Relaxed structures from a DFT study of the As vacancy at the As core of the 30° Shockley partial in GaAs (F-43m)

They can include metastable forms and reference structures, such as a clean host or a free molecule. Learned potentials proposed many of the starting structures, and made any amorphous part.

The defect in the dipole's cell (As287Ga288, charge -3), relaxed in r2SCAN:
575
Lattice="21.4436 -19.6645 0.9696 20.3312 19.6645 -0.8532 0 0 16.0337" pbc="T T T"
As 12.494 9.383 -0.36
Ga 28.737 10.276 -0.292
As 17.179 6.112 -0.188
As 24.156 6.136 -0.153
Ga 19.5 6.932 -0.154
Ga 26.46 6.965 -0.207
As 19.488 9.388 -0.162
As 26.441 9.418 -0.206
Ga 14.823 10.2 -0.234
Ga 21.807 10.212 -0.155
As 14.853 12.665 -0.203
Ga 24.213 3.682 -0.102
As 21.818 12.664 -0.115
Ga 17.184 13.481 -0.127
Ga 24.134 13.493 -0.145
As 24.161 15.935 -0.061
As 17.244 15.938 -0.037
Ga 19.576 16.773 -0.005
Ga 26.858 -2.858 0.234
As 10.692 -3.704 0.341
Ga 12.98 -2.911 0.261
As 29.297 -6.946 0.406
Ga 10.713 -6.138 0.389
As 31.642 -3.587 0.396
Ga 31.624 -6.073 0.498
As 8.413 -6.955 0.604
Ga 6.135 -2.88 0.733
Ga 33.999 -2.806 0.866
Ga 3.869 0.425 1.027
As 41.19 -0.427 1.122
As 6.074 -0.465 1.188
Ga 38.913 0.411 1.172
As 34.159 -0.362 1.285
As 4.226 2.867 1.252
Ga 6.622 3.6 1.387
As 6.653 6.084 1.417
Ga 34.486 3.758 1.507
As 34.525 6.201 1.531
Ga 8.997 6.885 1.567
Ga 11.329 10.236 1.618
As 9.31 -0.506 1.66
As 11.41 2.773 1.708
As 32.186 3.004 1.675
As 13.681 6.108 1.722
Ga 29.908 7.022 1.668
As 29.896 9.46 1.686
Ga 13.714 3.639 1.8
Ga 27.674 3.693 1.848
As 27.622 6.151 1.789
Ga 16.003 6.929 1.804
As 15.998 9.391 1.785
As 22.965 9.395 1.846
Ga 18.323 10.207 1.84
Ga 25.276 10.224 1.808
As 25.275 12.668 1.845
As 18.419 2.851 1.894
As 25.378 2.863 1.907
Ga 20.729 3.668 1.91
As 20.675 6.122 1.858
Ga 22.987 6.943 1.852
As 18.341 12.665 1.879
Ga 20.664 13.487 1.9
As 16.255 -0.426 2.014
As 23.213 -0.419 2.04
As 30.039 -0.404 1.954
Ga 11.575 0.307 1.988
Ga 18.546 0.398 2.016
Ga 25.511 0.408 2.005
As 20.708 15.941 1.988
Ga 23.029 16.779 1.972
As 18.725 -16.789 2.218
Ga 21.043 -15.962 2.198
Ga 21.104 -6.14 2.249
As 21.044 -3.687 2.174
Ga 16.408 -2.873 2.171
Ga 23.353 -2.872 2.184
As 21.11 -13.505 2.263
Ga 16.501 -12.664 2.31
Ga 23.436 -12.693 2.285
As 16.505 -10.217 2.321
As 23.456 -10.234 2.298
Ga 18.816 -9.405 2.285
As 18.794 -6.954 2.256
As 25.774 -6.969 2.312
Ga 14.167 -6.155 2.308
As 14.135 -3.717 2.253
As 28.053 -3.682 2.283
Ga 9.518 -2.86 2.335
Ga 30.372 -2.819 2.321
Ga 11.877 -9.399 2.413
Ga 25.786 -9.432 2.354
As 11.861 -6.961 2.389
Ga 28.097 -6.142 2.382
Ga 32.166 0.662 2.379
As 30.454 -10.288 2.489
As 32.793 -6.945 2.537
Ga 7.25 -6.159 2.633
As 7.249 -3.734 2.701
Ga 35.134 -6.156 2.76
As 35.187 -3.695 2.849
Ga 37.544 -2.892 2.948
As 2.761 -0.423 3.022
Ga 0.501 0.415 3.065
As 37.779 -0.437 3.165
Ga 7.562 0.308 3.167
Ga 35.5 0.37 3.254
As 7.804 2.784 3.406
As 35.611 2.861 3.462
Ga 33.374 7.025 3.55
As 10.169 6.055 3.609
Ga 10.177 3.559 3.655
Ga 31.08 3.864 3.689
As 31.048 6.279 3.677
Ga 12.491 6.92 3.701
As 12.497 9.399 3.652
Ga 28.739 10.251 3.717
As 14.927 2.844 3.834
As 28.837 2.872 3.841
As 17.189 6.122 3.822
Ga 26.461 6.963 3.8
As 19.49 9.392 3.847
As 26.435 9.41 3.8
Ga 14.826 10.215 3.778
As 14.849 12.681 3.809
As 21.906 2.853 3.926
Ga 17.238 3.665 3.883
Ga 24.208 3.675 3.905
As 24.156 6.129 3.854
Ga 19.506 6.937 3.856
Ga 21.807 10.213 3.855
As 21.816 12.665 3.894
Ga 17.182 13.487 3.888
Ga 24.131 13.494 3.866
As 24.163 15.942 3.947
As 12.785 -0.437 4.039
As 19.734 -0.417 4.034
Ga 15.067 0.387 3.993
Ga 22.033 0.4 4.028
Ga 28.908 0.389 3.978
As 17.235 15.943 3.985
Ga 19.567 16.774 4.013
As 26.625 -0.419 4.053
As 22.179 -16.787 4.198
Ga 17.576 -15.964 4.239
Ga 24.524 -15.966 4.229
As 17.574 -3.687 4.185
As 24.534 -3.695 4.213
Ga 12.927 -2.882 4.22
Ga 19.87 -2.868 4.165
As 17.642 -13.506 4.298
As 24.592 -13.507 4.294
Ga 19.956 -12.687 4.274
As 19.972 -10.23 4.288
Ga 15.349 -9.402 4.335
Ga 22.29 -9.416 4.296
As 15.327 -6.96 4.31
As 22.272 -6.961 4.265
Ga 24.592 -6.151 4.297
Ga 17.628 -6.137 4.256
Ga 26.849 -2.866 4.25
Ga 26.941 -12.729 4.379
As 26.962 -10.254 4.372
As 13.038 -10.201 4.409
As 29.302 -6.947 4.411
Ga 10.7 -6.143 4.399
As 10.648 -3.713 4.354
As 31.659 -3.586 4.402
Ga 29.295 -9.429 4.468
Ga 31.631 -6.073 4.503
As 8.402 -6.979 4.606
Ga 6.137 -2.867 4.752
Ga 34.04 -2.844 4.861
Ga 32.25 0.659 4.864
Ga 3.99 0.405 5.004
As 6.238 -0.435 5.079
As 41.134 -0.426 5.175
Ga 38.855 0.411 5.227
As 34.371 -0.427 5.285
As 4.241 2.865 5.253
Ga 6.624 3.622 5.385
As 6.656 6.102 5.43
Ga 34.506 3.766 5.483
As 34.531 6.208 5.532
As 32.222 2.987 5.639
Ga 8.998 6.906 5.58
Ga 11.331 10.247 5.63
As 9.396 -0.542 5.739
As 11.415 2.778 5.72
As 13.686 6.117 5.732
Ga 29.902 7.028 5.71
As 29.892 9.462 5.712
Ga 13.717 3.649 5.807
Ga 27.664 3.696 5.828
As 27.616 6.152 5.8
Ga 16.008 6.936 5.811
As 16.002 9.397 5.793
Ga 18.327 10.21 5.849
Ga 25.276 10.222 5.817
As 30.237 -0.347 5.948
As 18.427 2.854 5.908
As 25.369 2.861 5.917
Ga 20.735 3.669 5.922
As 20.679 6.124 5.868
Ga 22.99 6.943 5.859
As 22.966 9.395 5.854
As 18.347 12.666 5.887
As 25.275 12.667 5.853
Ga 20.669 13.489 5.91
As 16.264 -0.418 6.02
Ga 18.556 0.4 6.022
Ga 25.472 0.406 6.039
As 20.719 15.942 5.995
Ga 23.039 16.782 5.979
As 23.183 -0.423 6.059
Ga 11.602 0.316 6.061
As 18.711 -16.788 6.232
Ga 21.034 -15.961 6.21
As 14.101 -3.694 6.227
As 21.043 -3.689 6.184
Ga 16.389 -2.867 6.17
Ga 23.35 -2.875 6.195
As 21.107 -13.504 6.274
Ga 16.508 -12.665 6.315
Ga 23.434 -12.687 6.296
As 16.508 -10.219 6.329
As 23.458 -10.228 6.307
Ga 18.817 -9.405 6.294
As 18.793 -6.955 6.265
As 25.783 -6.96 6.318
Ga 14.153 -6.138 6.308
Ga 21.102 -6.142 6.259
As 28.076 -3.663 6.288
Ga 30.4 -2.783 6.32
Ga 11.875 -9.4 6.427
Ga 25.79 -9.424 6.36
As 11.854 -6.964 6.399
Ga 28.11 -6.13 6.388
Ga 9.537 -2.854 6.401
As 30.456 -10.273 6.502
As 32.792 -6.937 6.55
Ga 7.249 -6.159 6.636
As 7.259 -3.732 6.713
Ga 35.133 -6.149 6.782
As 35.177 -3.688 6.886
Ga 37.531 -2.878 6.973
As 2.829 -0.42 6.997
Ga 0.562 0.415 7.054
As 37.701 -0.417 7.23
Ga 7.647 0.303 7.171
Ga 35.408 0.449 7.346
As 7.811 2.791 7.402
As 35.595 2.911 7.482
As 10.172 6.063 7.618
Ga 33.371 7.011 7.558
Ga 10.178 3.568 7.662
Ga 31.079 3.744 7.677
As 31.067 6.196 7.678
Ga 12.493 6.924 7.712
As 12.5 9.403 7.662
Ga 28.732 10.267 7.728
As 14.93 2.846 7.843
As 28.808 2.894 7.84
As 17.191 6.127 7.831
Ga 26.457 6.959 7.813
As 26.434 9.41 7.81
Ga 14.832 10.214 7.788
As 14.861 12.677 7.818
Ga 28.99 0.447 7.911
As 21.906 2.854 7.941
Ga 17.238 3.669 7.893
Ga 24.209 3.678 7.917
As 24.151 6.132 7.866
Ga 19.508 6.94 7.866
As 19.493 9.396 7.857
Ga 21.81 10.216 7.865
As 21.821 12.67 7.905
Ga 17.194 13.489 7.896
Ga 24.136 13.498 7.876
As 26.691 -0.408 8.028
Ga 15.1 0.39 8.017
Ga 22.015 0.399 8.047
As 17.259 15.945 7.987
As 24.172 15.947 7.958
Ga 19.596 16.776 8.024
As 12.833 -0.436 8.076
As 19.718 -0.417 8.053
As 22.19 -16.786 8.199
Ga 24.531 -15.967 8.223
As 17.566 -3.688 8.182
As 24.542 -3.69 8.22
Ga 12.941 -2.882 8.23
Ga 19.863 -2.869 8.169
Ga 17.58 -15.959 8.257
As 17.642 -13.501 8.311
As 24.595 -13.507 8.299
Ga 19.957 -12.686 8.286
As 19.974 -10.229 8.298
Ga 15.343 -9.407 8.337
Ga 22.293 -9.415 8.307
As 15.319 -6.963 8.306
As 22.277 -6.958 8.273
Ga 17.62 -6.138 8.262
Ga 24.598 -6.149 8.305
Ga 26.859 -2.859 8.251
Ga 26.938 -12.712 8.382
As 13.03 -10.209 8.422
As 26.96 -10.243 8.381
As 29.299 -6.945 8.424
Ga 10.709 -6.153 8.42
As 10.671 -3.731 8.387
As 31.643 -3.586 8.414
Ga 29.294 -9.425 8.481
Ga 31.626 -6.072 8.517
As 8.402 -6.968 8.614
Ga 6.152 -2.875 8.768
Ga 34 -2.806 8.885
Ga 4 0.408 9.015
As 6.255 -0.429 9.065
As 41.222 -0.426 9.178
Ga 38.936 0.41 9.212
As 34.155 -0.362 9.305
As 4.242 2.868 9.253
Ga 6.616 3.643 9.362
As 6.653 6.115 9.43
Ga 34.486 3.76 9.524
As 34.524 6.203 9.547
Ga 9 6.897 9.593
Ga 11.331 10.241 9.642
As 11.411 2.777 9.731
As 32.185 3.005 9.692
As 13.685 6.114 9.742
Ga 29.907 7.026 9.689
As 29.892 9.464 9.709
As 9.426 -0.538 9.816
Ga 13.71 3.644 9.813
As 27.621 6.152 9.809
Ga 16.006 6.935 9.821
As 16.004 9.397 9.805
Ga 25.278 10.227 9.826
As 18.418 2.852 9.92
As 25.377 2.863 9.925
Ga 20.728 3.669 9.933
Ga 27.673 3.694 9.867
As 20.676 6.124 9.879
Ga 22.988 6.946 9.871
As 22.968 9.398 9.865
Ga 18.329 10.214 9.86
As 18.354 12.673 9.901
As 25.281 12.673 9.864
Ga 20.68 13.497 9.924
As 30.037 -0.404 9.97
Ga 18.544 0.398 10.047
Ga 25.509 0.407 10.021
As 20.742 15.952 10.015
Ga 23.075 16.79 10.001
As 16.253 -0.424 10.058
As 23.21 -0.42 10.055
Ga 11.63 0.318 10.079
As 18.731 -16.789 10.239
Ga 21.051 -15.966 10.218
As 14.129 -3.717 10.218
As 21.042 -3.686 10.189
Ga 16.404 -2.872 10.178
Ga 23.352 -2.873 10.2
As 21.114 -13.508 10.283
Ga 16.501 -12.663 10.327
Ga 23.441 -12.696 10.306
As 16.504 -10.216 10.336
As 23.458 -10.236 10.318
Ga 18.815 -9.404 10.301
As 18.792 -6.953 10.269
As 25.774 -6.97 10.331
Ga 14.16 -6.153 10.314
Ga 21.102 -6.139 10.265
As 28.052 -3.682 10.3
Ga 30.371 -2.82 10.338
Ga 11.872 -9.39 10.442
Ga 25.787 -9.432 10.374
As 11.852 -6.949 10.429
Ga 28.097 -6.141 10.399
Ga 9.555 -2.857 10.416
Ga 32.162 0.664 10.394
As 30.456 -10.278 10.514
As 32.795 -6.941 10.558
Ga 7.256 -6.156 10.646
As 7.278 -3.731 10.726
Ga 35.136 -6.154 10.78
As 35.19 -3.694 10.868
Ga 37.548 -2.893 10.967
As 2.92 -0.415 11.059
Ga 7.611 0.348 11.102
Ga 0.614 0.408 11.098
As 37.776 -0.438 11.186
Ga 35.498 0.371 11.272
As 7.786 2.811 11.38
As 35.613 2.861 11.478
As 10.166 6.031 11.631
Ga 33.374 7.024 11.566
Ga 10.163 3.521 11.688
Ga 31.08 3.864 11.706
As 31.049 6.28 11.694
Ga 12.481 6.9 11.725
As 12.495 9.386 11.672
Ga 28.742 10.266 11.742
As 17.182 6.115 11.841
Ga 26.464 6.971 11.82
As 26.441 9.422 11.819
Ga 14.822 10.207 11.798
As 14.849 12.675 11.828
As 14.906 2.824 11.854
As 21.91 2.855 11.945
As 28.838 2.872 11.857
Ga 17.222 3.658 11.908
Ga 24.211 3.679 11.924
As 24.16 6.135 11.872
Ga 19.503 6.937 11.877
As 19.494 9.394 11.866
Ga 21.815 10.222 11.876
As 21.837 12.677 11.916
Ga 17.183 13.484 11.906
Ga 24.158 13.511 11.893
Ga 22.037 0.401 12.047
Ga 28.906 0.389 11.993
As 17.24 15.942 12.002
As 24.217 15.963 11.982
Ga 19.575 16.773 12.027
As 12.782 -0.473 12.112
As 19.741 -0.417 12.056
As 26.623 -0.42 12.068
Ga 15.061 0.375 12.058
As 22.203 -16.789 12.215
Ga 24.545 -15.978 12.236
As 17.57 -3.688 12.195
As 24.533 -3.696 12.23
Ga 12.966 -2.907 12.203
Ga 19.867 -2.869 12.18
Ga 17.58 -15.963 12.257
As 17.642 -13.504 12.315
As 24.601 -13.516 12.314
Ga 19.957 -12.687 12.29
As 19.971 -10.23 12.304
Ga 15.349 -9.398 12.348
Ga 22.29 -9.416 12.313
As 15.326 -6.956 12.319
As 22.271 -6.96 12.281
Ga 24.591 -6.152 12.315
Ga 17.627 -6.137 12.27
Ga 26.847 -2.866 12.267
Ga 26.946 -12.73 12.401
As 26.963 -10.254 12.396
As 13.039 -10.203 12.427
As 29.301 -6.944 12.431
As 10.679 -3.684 12.414
As 31.657 -3.586 12.419
Ga 29.294 -9.425 12.489
Ga 10.699 -6.123 12.456
Ga 31.63 -6.073 12.522
As 8.406 -6.957 12.631
Ga 6.219 -2.877 12.803
Ga 34.036 -2.845 12.876
Ga 32.244 0.659 12.878
Ga 4.168 0.395 13.091
As 6.508 -0.446 13.155
As 41.16 -0.426 13.168
Ga 38.873 0.413 13.231
As 34.363 -0.427 13.298
As 4.265 2.862 13.276
Ga 6.634 3.607 13.389
Ga 34.506 3.764 13.498
As 6.666 6.089 13.454
As 34.533 6.205 13.546
Ga 9.003 6.899 13.594
Ga 11.329 10.241 13.646
As 11.282 2.512 13.735
As 32.222 2.986 13.655
As 13.636 6.019 13.748
Ga 29.904 7.03 13.727
As 29.896 9.465 13.73
Ga 13.61 3.505 13.82
Ga 27.666 3.697 13.844
As 27.618 6.154 13.816
Ga 15.966 6.882 13.827
As 15.982 9.358 13.809
Ga 25.306 10.266 13.836
As 18.428 2.854 13.924
As 25.372 2.862 13.933
Ga 20.738 3.675 13.939
As 20.687 6.132 13.884
Ga 23.001 6.961 13.876
As 22.989 9.42 13.872
Ga 18.311 10.189 13.865
As 18.34 12.65 13.903
As 25.337 12.729 13.877
Ga 20.665 13.481 13.925
As 30.234 -0.347 13.964
Ga 18.568 0.4 14.046
As 20.718 15.937 14.01
Ga 23.042 16.773 13.995
As 16.282 -0.43 14.052
As 23.189 -0.423 14.076
Ga 11.278 -0.145 14.08
Ga 25.476 0.406 14.056
As 18.72 -16.787 14.247
Ga 21.045 -15.964 14.225
As 14.109 -3.7 14.249
As 21.041 -3.689 14.2
Ga 16.395 -2.881 14.191
Ga 23.349 -2.875 14.211
As 21.11 -13.505 14.289
Ga 16.507 -12.662 14.33
Ga 23.437 -12.691 14.31
As 16.508 -10.215 14.344
As 23.458 -10.231 14.324
Ga 18.816 -9.404 14.31
As 18.792 -6.953 14.28
As 25.781 -6.961 14.337
Ga 14.168 -6.137 14.327
Ga 21.101 -6.141 14.275
As 28.074 -3.663 14.305
Ga 30.398 -2.783 14.336
Ga 11.88 -9.405 14.447
Ga 25.789 -9.426 14.38
As 11.87 -6.97 14.424
Ga 28.108 -6.129 14.405
Ga 9.791 -2.46 14.408
As 30.455 -10.279 14.519
As 32.79 -6.941 14.567
Ga 7.329 -6.047 14.666
Ga 35.129 -6.153 14.797
As 7.449 -3.572 14.754
As 35.173 -3.691 14.9
Ga 37.525 -2.879 14.982
As 2.844 -0.426 14.992
Ga 0.569 0.417 15.045
As 37.695 -0.417 15.225
Ga 35.403 0.45 15.353
As 7.82 2.757 15.431
Ga 7.508 0.289 15.456
As 35.594 2.91 15.496
As 10.167 6.03 15.624
Ga 33.375 7.002 15.573
Ga 10.195 3.528 15.66
Ga 31.08 3.742 15.693
As 31.069 6.193 15.693
Ga 12.484 6.899 15.72
Ga 28.992 0.447 15.929
As 14.905 2.822 15.854
As 28.809 2.893 15.856
Ga 17.221 3.655 15.902
As 26.693 -0.408 16.046
Ga 15.067 0.374 16.014
As 21.911 2.855 15.955
As 12.795 -0.488 16.058
As 19.733 -0.419 16.07
Ga 22.026 0.401 16.064
As 22.196 -16.786 16.217
Ga 24.538 -15.969 16.246
As 17.569 -3.691 16.206
As 24.542 -3.689 16.237
Ga 19.865 -2.871 16.189
Ga 17.579 -15.957 16.27
As 17.64 -13.499 16.325
As 24.596 -13.51 16.314
Ga 19.956 -12.685 16.299
As 19.973 -10.228 16.313
Ga 22.291 -9.414 16.322
As 15.324 -6.961 16.329
As 22.275 -6.958 16.289
Ga 17.626 -6.14 16.282
Ga 24.597 -6.148 16.322
Ga 26.942 -12.727 16.404
As 26.961 -10.253 16.4
As 13.038 -10.219 16.435
Ga 15.346 -9.406 16.356
Ga 29.292 -9.427 16.496
